Relaxed structures from a DFT study of Si(OEt)4 adsorbed on bare Si0.5Ge0.5(100), with buckled dimers (p(2×2))

They can include metastable forms and reference structures, such as a clean host or a free molecule. Learned potentials proposed many of the starting structures, and made any amorphous part.

A slab (C8Ge28H36O4Si29), relaxed in r2SCAN+rVV10 with the first 32 atoms held:
105
Lattice="11.0667 0 0 0 11.0667 0 0 0 34" pbc="T T F"
H 3.598 0.842 5.015
H 9.121 0.841 5.006
H 4.704 1.916 5.021
H 10.257 1.954 5.036
H 0.807 3.582 5.037
H 6.372 3.599 5.017
H 1.93 4.685 5.029
H 7.483 4.721 5.046
H 9.133 6.326 5.044
H 3.584 6.371 5
H 4.724 7.489 5.036
H 10.237 7.505 5.044
H 0.831 9.102 5.049
H 6.342 9.119 5.042
H 1.928 10.234 5.017
H 7.467 10.225 5.018
Ge 2.767 0 5.959
Ge 8.3 0 5.959
Si 0 2.767 5.959
Ge 5.533 2.767 5.959
Ge 2.767 5.533 5.959
Si 8.3 5.533 5.959
Si 0 8.3 5.959
Si 5.533 8.3 5.959
Si 1.383 1.383 7.343
Ge 6.917 1.383 7.343
Si 4.15 4.15 7.343
Ge 9.683 4.15 7.343
Si 1.383 6.917 7.343
Si 6.917 6.917 7.343
Ge 4.15 9.683 7.343
Ge 9.683 9.683 7.343
Si 2.714 2.827 8.672
Si 0.042 5.527 8.702
Ge 5.544 5.516 8.725
Ge 2.775 8.251 8.741
Si 8.241 8.327 8.688
Si 5.539 11.054 8.714
Ge 0.005 0.031 8.763
Ge 8.345 2.721 8.784
Ge 4.091 1.386 9.974
Ge 9.623 6.897 9.975
Si 1.405 9.663 10.042
Si 6.935 4.12 10.061
Si 1.365 4.16 10.135
Si 9.733 1.39 10.231
Ge 4.192 6.906 10.235
Ge 6.89 9.69 10.181
Si 2.749 11.04 11.345
Ge 5.496 2.762 11.397
Si 8.252 5.534 11.353
Ge 11.035 8.31 11.383
Ge 8.332 0.017 11.647
Si 0.041 2.789 11.555
Ge 2.751 5.494 11.639
Si 5.555 8.305 11.656
Si 1.497 1.374 12.806
Si 4.067 9.761 12.841
Ge 9.625 4.226 12.85
Si 7.043 6.866 12.869
Ge 6.998 1.574 13.037
Ge 4.157 4.008 13.011
Ge 1.463 7.101 13.014
Si 9.648 9.548 12.961
Si 4.871 0.737 13.619
Si 10.402 6.325 13.639
Si 0.634 10.429 13.574
Si 6.141 4.975 13.986
Ge 3.132 2.216 14.472
Ge 7.96 3.342 14.541
Ge 8.691 7.854 14.451
Ge 2.356 8.952 14.459
H 5.019 7.316 14.669
H 2.307 5.023 15.644
O 5.586 5.604 15.668
C 4.878 6.927 15.676
H 3.825 6.71 15.831
H 6.375 1.335 16.333
O 5.467 3.14 16.539
H 6.51 8.022 16.547
H 0.916 4.549 16.605
C 1.88 5.064 16.649
H 4.92 8.801 16.628
H 7.999 5.814 16.729
C 5.446 7.848 16.718
H 1.707 6.108 16.921
Si 5.439 4.648 17.089
C 6.039 1.975 17.153
H 2.946 3.333 17.344
H 4.144 0.994 17.421
C 2.777 4.37 17.648
H 6.92 2.268 17.731
H 8.979 3.737 17.655
H 5.286 7.467 17.728
O 4.042 5.046 17.778
C 7.914 5.602 17.799
C 5.018 1.269 18.014
O 6.62 5.051 18.094
H 9.975 5.129 18.099
C 9.002 4.656 18.244
H 7.979 6.554 18.332
H 5.455 0.36 18.434
H 2.33 4.374 18.645
H 4.694 1.904 18.842
H 8.89 4.409 19.301

A slab (C8Ge28H36O4Si29), relaxed in r2SCAN+rVV10 with the first 32 atoms held:
105
Lattice="11.0667 0 0 0 11.0667 0 0 0 34" pbc="T T F"
H 3.598 0.842 5.015
H 9.121 0.841 5.006
H 4.704 1.916 5.021
H 10.257 1.954 5.036
H 0.807 3.582 5.037
H 6.372 3.599 5.017
H 1.93 4.685 5.029
H 7.483 4.721 5.046
H 9.133 6.326 5.044
H 3.584 6.371 5
H 4.724 7.489 5.036
H 10.237 7.505 5.044
H 0.831 9.102 5.049
H 6.342 9.119 5.042
H 1.928 10.234 5.017
H 7.467 10.225 5.018
Ge 2.767 0 5.959
Ge 8.3 0 5.959
Si 0 2.767 5.959
Ge 5.533 2.767 5.959
Ge 2.767 5.533 5.959
Si 8.3 5.533 5.959
Si 0 8.3 5.959
Si 5.533 8.3 5.959
Si 1.383 1.383 7.343
Ge 6.917 1.383 7.343
Si 4.15 4.15 7.343
Ge 9.683 4.15 7.343
Si 1.383 6.917 7.343
Si 6.917 6.917 7.343
Ge 4.15 9.683 7.343
Ge 9.683 9.683 7.343
Si 2.711 2.827 8.674
Si 0.045 5.526 8.704
Ge 5.543 5.519 8.725
Ge 2.775 8.253 8.742
Si 8.242 8.321 8.687
Si 5.537 11.054 8.713
Ge 0.006 0.035 8.764
Ge 8.347 2.724 8.784
Ge 4.094 1.392 9.975
Ge 9.632 6.9 9.975
Si 1.414 9.676 10.043
Si 6.944 4.133 10.058
Si 1.362 4.156 10.144
Si 9.732 1.392 10.232
Ge 4.184 6.902 10.238
Ge 6.884 9.68 10.174
Ge 5.51 2.769 11.382
Si 8.257 5.546 11.359
Ge 11.044 8.319 11.373
Si 2.756 11.051 11.358
Ge 8.327 0.005 11.625
Si 0.034 2.79 11.572
Ge 2.749 5.487 11.65
Si 5.545 8.299 11.658
Si 1.5 1.381 12.828
Ge 9.591 4.204 12.877
Si 7.042 6.877 12.87
Si 9.644 9.55 12.942
Si 4.045 9.731 12.856
Ge 6.969 1.536 13
Ge 4.18 3.999 13.011
Ge 1.424 7.084 13.008
Si 4.856 0.699 13.625
Si 0.624 10.431 13.575
Si 10.361 6.312 13.657
Si 6.173 4.974 13.99
Ge 3.149 2.217 14.482
Ge 7.928 3.266 14.542
Ge 8.675 7.88 14.451
Ge 2.326 8.933 14.46
H 4.081 6.47 14.574
C 4.338 6.414 15.631
O 5.635 5.654 15.656
H 4.564 7.411 15.997
H 3.123 4.695 16.086
H 10.461 4.654 16.085
H 6.149 8.992 16.092
H 2.35 6.272 16.315
C 3.282 5.716 16.44
H 5.202 3.118 16.475
O 8.014 5.502 16.771
H 10.564 6.208 16.945
C 10.372 5.14 17.06
Si 6.454 5.6 17.16
C 6.122 9.241 17.156
H 6.645 10.191 17.28
H 6.542 2.494 17.444
C 5.599 3.047 17.494
H 3.533 5.7 17.501
H 5.083 9.372 17.468
C 8.999 4.903 17.636
H 7.824 8.006 17.614
H 8.79 3.831 17.711
H 0.065 4.715 17.72
H 4.401 1.357 18.017
O 5.865 4.366 18.005
O 6.071 6.94 17.958
C 6.808 8.177 17.983
C 4.603 2.361 18.394
H 3.661 2.912 18.412
H 8.913 5.344 18.636
H 6.861 8.476 19.032
H 4.988 2.288 19.412

A slab (C8Ge28H36O4Si29), relaxed in r2SCAN+rVV10 with the first 32 atoms held:
105
Lattice="11.0667 0 0 0 11.0667 0 0 0 34" pbc="T T F"
H 3.598 0.842 5.015
H 9.121 0.841 5.006
H 4.704 1.916 5.021
H 10.257 1.954 5.036
H 0.807 3.582 5.037
H 6.372 3.599 5.017
H 1.93 4.685 5.029
H 7.483 4.721 5.046
H 9.133 6.326 5.044
H 3.584 6.371 5
H 4.724 7.489 5.036
H 10.237 7.505 5.044
H 0.831 9.102 5.049
H 6.342 9.119 5.042
H 1.928 10.234 5.017
H 7.467 10.225 5.018
Ge 2.767 0 5.959
Ge 8.3 0 5.959
Si 0 2.767 5.959
Ge 5.533 2.767 5.959
Ge 2.767 5.533 5.959
Si 8.3 5.533 5.959
Si 0 8.3 5.959
Si 5.533 8.3 5.959
Si 1.383 1.383 7.343
Ge 6.917 1.383 7.343
Si 4.15 4.15 7.343
Ge 9.683 4.15 7.343
Si 1.383 6.917 7.343
Si 6.917 6.917 7.343
Ge 4.15 9.683 7.343
Ge 9.683 9.683 7.343
Si 2.713 2.826 8.673
Si 0.041 5.527 8.704
Ge 5.545 5.518 8.724
Ge 2.776 8.252 8.742
Si 8.242 8.324 8.69
Si 5.539 11.052 8.714
Ge 0.007 0.031 8.764
Ge 8.346 2.722 8.785
Ge 4.092 1.387 9.973
Ge 9.623 6.896 9.981
Si 1.41 9.667 10.045
Si 6.939 4.128 10.058
Si 1.363 4.158 10.137
Si 9.734 1.39 10.231
Ge 4.192 6.905 10.236
Ge 6.888 9.684 10.182
Ge 5.503 2.767 11.383
Si 8.252 5.533 11.365
Ge 11.04 8.311 11.381
Si 2.753 11.044 11.354
Ge 8.331 0.014 11.641
Si 0.039 2.789 11.561
Ge 2.75 5.492 11.638
Si 5.554 8.297 11.664
Si 1.501 1.381 12.817
Ge 9.613 4.208 12.867
Si 7.041 6.86 12.888
Si 4.059 9.746 12.851
Ge 6.983 1.566 13.015
Ge 4.162 4.002 13.001
Ge 1.453 7.09 13.013
Si 9.651 9.55 12.955
Si 4.861 0.726 13.612
Si 10.395 6.309 13.646
Si 0.633 10.434 13.575
Si 6.143 4.954 13.994
Ge 8.699 7.859 14.448
Ge 3.143 2.22 14.479
Ge 2.341 8.942 14.46
Ge 7.945 3.303 14.557
H 4.848 7.186 14.626
O 5.553 5.558 15.677
C 4.791 6.854 15.662
H 2.285 4.915 15.825
H 3.761 6.605 15.901
H 6.444 0.643 16.104
H 6.436 8.048 16.365
H 4.829 8.784 16.495
H 7.993 5.944 16.637
C 5.39 7.853 16.609
O 5.629 3.13 16.715
H 4.859 0.585 16.906
H 0.976 4.355 16.853
C 1.911 4.92 16.852
C 5.926 0.762 17.058
Si 5.513 4.68 17.149
H 1.7 5.949 17.15
H 3.116 3.247 17.46
C 6.168 2.14 17.618
H 9.074 3.945 17.62
H 5.303 7.531 17.648
H 7.238 2.329 17.735
C 7.956 5.783 17.72
H 6.311 0.01 17.751
C 2.896 4.266 17.793
O 4.12 5.021 17.877
H 10.04 5.388 17.956
O 6.689 5.22 18.095
C 9.09 4.892 18.163
H 8.018 6.764 18.198
H 5.689 2.251 18.598
H 2.497 4.225 18.808
H 9.028 4.692 19.234

A slab (C8Ge28H36O4Si29), relaxed in r2SCAN+rVV10 with the first 32 atoms held:
105
Lattice="11.0667 0 0 0 11.0667 0 0 0 34" pbc="T T F"
H 3.598 0.842 5.015
H 9.121 0.841 5.006
H 4.704 1.916 5.021
H 10.257 1.954 5.036
H 0.807 3.582 5.037
H 6.372 3.599 5.017
H 1.93 4.685 5.029
H 7.483 4.721 5.046
H 9.133 6.326 5.044
H 3.584 6.371 5
H 4.724 7.489 5.036
H 10.237 7.505 5.044
H 0.831 9.102 5.049
H 6.342 9.119 5.042
H 1.928 10.234 5.017
H 7.467 10.225 5.018
Ge 2.767 0 5.959
Ge 8.3 0 5.959
Si 0 2.767 5.959
Ge 5.533 2.767 5.959
Ge 2.767 5.533 5.959
Si 8.3 5.533 5.959
Si 0 8.3 5.959
Si 5.533 8.3 5.959
Si 1.383 1.383 7.343
Ge 6.917 1.383 7.343
Si 4.15 4.15 7.343
Ge 9.683 4.15 7.343
Si 1.383 6.917 7.343
Si 6.917 6.917 7.343
Ge 4.15 9.683 7.343
Ge 9.683 9.683 7.343
Si 2.71 2.823 8.671
Si 0.039 5.521 8.699
Ge 5.543 5.521 8.722
Ge 2.766 8.262 8.737
Si 8.243 8.323 8.688
Si 5.545 11.063 8.718
Ge 0.005 0.033 8.766
Ge 8.352 2.715 8.788
Ge 4.095 1.397 9.98
Si 6.957 4.142 10.049
Ge 9.65 6.916 9.974
Si 1.343 4.135 10.132
Si 1.411 9.68 10.05
Si 9.73 1.378 10.25
Ge 4.18 6.913 10.218
Ge 6.902 9.696 10.182
Si 8.277 5.544 11.35
Ge 5.537 2.781 11.389
Ge 11.027 8.336 11.377
Si 2.757 11.061 11.356
Si 0.045 2.753 11.592
Ge 2.708 5.506 11.589
Si 5.531 8.328 11.63
Ge 8.361 11.048 11.683
Si 1.507 1.313 12.843
Si 7.026 6.92 12.832
Ge 9.595 4.185 12.878
Si 4.034 9.732 12.856
Ge 6.95 1.524 13.025
Ge 4.06 4.023 12.993
Ge 1.42 7.077 12.969
Si 9.733 9.529 12.992
Si 4.819 0.707 13.643
Si 6.156 4.903 13.611
Si 10.377 6.288 13.644
Si 0.631 10.478 13.95
Ge 8.669 7.828 14.443
Ge 3.123 2.249 14.485
Ge 7.824 3.369 14.506
Ge 2.414 8.802 14.476
H 9.726 1.027 14.606
O 0.181 0.096 15.643
C 9.998 0.93 15.657
H 10.287 1.904 16.043
H 5.01 10.059 15.976
H 8.681 10.344 16.076
H 10.683 8.716 16.297
H 8.025 0.891 16.4
H 0.844 3.467 16.353
C 8.92 0.269 16.468
O 2.591 10.938 16.74
H 5.156 0.505 16.902
C 4.942 10.503 16.972
H 1.486 7.329 17.148
Si 1.028 11.013 17.127
H 11.008 6.476 17.29
C 0.862 3.614 17.436
C 10.83 8.596 17.375
H 9.202 0.191 17.52
H 1.451 4.512 17.632
H 3.336 9.201 17.579
H 5.702 10.034 17.601
C 3.572 10.269 17.556
H 2.493 2.243 17.727
C 0.52 7.325 17.659
H 10.911 3.781 17.794
H 9.839 8.577 17.837
O 0.455 9.736 17.908
O 0.682 1.256 17.995
C 1.495 2.435 18.134
H 3.511 10.659 18.578
H 0.681 7.197 18.731
H 1.583 2.621 19.207

A slab (C8Ge28H36O4Si29), relaxed in r2SCAN+rVV10 with the first 32 atoms held:
105
Lattice="11.0667 0 0 0 11.0667 0 0 0 34" pbc="T T F"
H 3.598 0.842 5.015
H 9.121 0.841 5.006
H 4.704 1.916 5.021
H 10.257 1.954 5.036
H 0.807 3.582 5.037
H 6.372 3.599 5.017
H 1.93 4.685 5.029
H 7.483 4.721 5.046
H 9.133 6.326 5.044
H 3.584 6.371 5
H 4.724 7.489 5.036
H 10.237 7.505 5.044
H 0.831 9.102 5.049
H 6.342 9.119 5.042
H 1.928 10.234 5.017
H 7.467 10.225 5.018
Ge 2.767 0 5.959
Ge 8.3 0 5.959
Si 0 2.767 5.959
Ge 5.533 2.767 5.959
Ge 2.767 5.533 5.959
Si 8.3 5.533 5.959
Si 0 8.3 5.959
Si 5.533 8.3 5.959
Si 1.383 1.383 7.343
Ge 6.917 1.383 7.343
Si 4.15 4.15 7.343
Ge 9.683 4.15 7.343
Si 1.383 6.917 7.343
Si 6.917 6.917 7.343
Ge 4.15 9.683 7.343
Ge 9.683 9.683 7.343
Si 2.712 2.83 8.674
Si 0.039 5.527 8.703
Ge 5.547 5.512 8.722
Ge 2.777 8.248 8.738
Si 8.241 8.329 8.686
Si 5.537 11.065 8.719
Ge 0.009 0.028 8.762
Ge 8.347 2.717 8.787
Ge 4.092 1.405 9.987
Ge 9.628 6.909 9.975
Si 1.413 9.665 10.039
Si 6.939 4.124 10.061
Si 1.355 4.153 10.137
Si 9.736 1.382 10.233
Ge 4.194 6.897 10.227
Ge 6.891 9.694 10.176
Si 2.759 11.041 11.344
Ge 5.519 2.774 11.43
Si 8.258 5.533 11.352
Ge 11.056 8.303 11.383
Si 0.038 2.775 11.567
Ge 2.743 5.492 11.627
Si 5.551 8.306 11.638
Ge 8.346 0.001 11.652
Si 1.485 1.338 12.815
Si 4.075 9.746 12.827
Ge 9.612 4.216 12.855
Si 7.032 6.891 12.861
Ge 1.481 7.085 13.013
Si 9.653 9.522 12.965
Ge 7.014 1.553 13.053
Ge 4.079 4.006 13.062
Si 4.889 0.709 13.614
Si 10.422 6.312 13.625
Si 0.648 10.378 13.584
Si 6.159 4.91 13.75
Ge 3.132 2.163 14.485
Ge 8.708 7.822 14.46
Ge 2.401 8.907 14.458
Ge 7.928 3.355 14.571
H 0.679 3.909 15.294
H 5.939 8.225 15.269
O 4.842 6.672 15.995
C 5.445 7.96 16.209
C 0.528 4.281 16.31
O 2.762 5.161 16.312
H 0.077 5.277 16.254
H 4.65 8.693 16.385
H 4.888 2.957 16.586
H 10.892 3.616 16.818
H 1.46 7.507 16.917
C 1.846 4.333 17.043
H 2.276 3.33 17.126
H 6.462 4.822 17.126
Si 3.866 6.027 17.144
H 7.219 7.221 17.184
H 6.373 2.341 17.325
C 6.431 7.956 17.354
H 6.902 8.938 17.437
C 5.479 2.943 17.506
H 2.454 9.697 17.569
C 5.866 4.347 17.914
C 1.833 7.672 17.935
H 1.707 4.722 18.059
O 3.159 7.161 18.064
O 4.716 5.139 18.202
H 0.809 9.539 18.204
H 4.884 2.465 18.286
H 5.932 7.732 18.299
C 1.825 9.144 18.27
H 1.183 7.12 18.625
H 6.471 4.334 18.824
H 2.2 9.308 19.281

The free adsorbate (C8H20O4Si), relaxed in r2SCAN+rVV10:
33
C8H20O4Si
Si -0.061 -0.06 -0.186
C -0.315 -3.46 0.385
C 0.753 -2.623 -0.286
O 0.2 -1.479 -0.935
H -1.071 -3.768 -0.338
H -0.804 -2.899 1.184
H 0.129 -4.357 0.821
H 1.265 -3.202 -1.058
H 1.503 -2.311 0.451
C -3.539 0.371 -0.264
C -2.629 -0.639 0.402
O -1.377 -0.063 0.769
H -4.514 -0.078 -0.465
H -3.687 1.238 0.381
H -3.118 0.708 -1.213
H -3.083 -1.011 1.324
H -2.467 -1.498 -0.258
C 3.415 0.327 1.602
C 2.499 0.42 0.405
O 1.147 0.3 0.846
H 3.183 1.114 2.32
H 3.297 -0.636 2.102
H 4.456 0.432 1.293
H 2.629 1.38 -0.107
H 2.731 -0.369 -0.321
C 0.492 3.275 -0.923
C -0.645 2.337 -1.272
O -0.192 0.993 -1.419
H 1.285 3.207 -1.668
H 0.133 4.306 -0.894
H 0.908 3.033 0.056
H -1.427 2.389 -0.507
H -1.094 2.62 -2.227
